Relaxed crystal structures

K4TiSe4 (P-421c), relaxed in PBE:
{"group": "P-42_1c", "cell": {"a": 8.899, "c": 7.909}, "sites": [["Ti", "2a", 0, 0, 0], ["Se", "8e", 0.0786, 0.2131, 0.1685], ["K", "8e", 0.4141, 0.2021, 0.9638]]}

K2VSe3 (Cmc21), relaxed in PBE:
{"group": "Cmc2_1", "cell": {"a": 12.199, "b": 8.727, "c": 6.835}, "sites": [["K", "8b", 0.1621, 0.6702, 0.27], ["V", "4a", 0, 0.0922, 0.2525], ["Se", "4a", 0, 0.3542, 0.2306], ["Se", "8b", 0.1336, 0.9911, 0.0094]]}

KAg2VSe4 (I-42m), relaxed in PBE:
{"group": "I-42m", "cell": {"a": 6.914, "c": 9.326}, "sites": [["V", "2a", 0, 0, 0], ["K", "2b", 0, 0, 0.5], ["Ag", "4d", 0, 0.5, 0.25], ["Se", "8i", 0.1921, 0.1921, 0.1437]]}
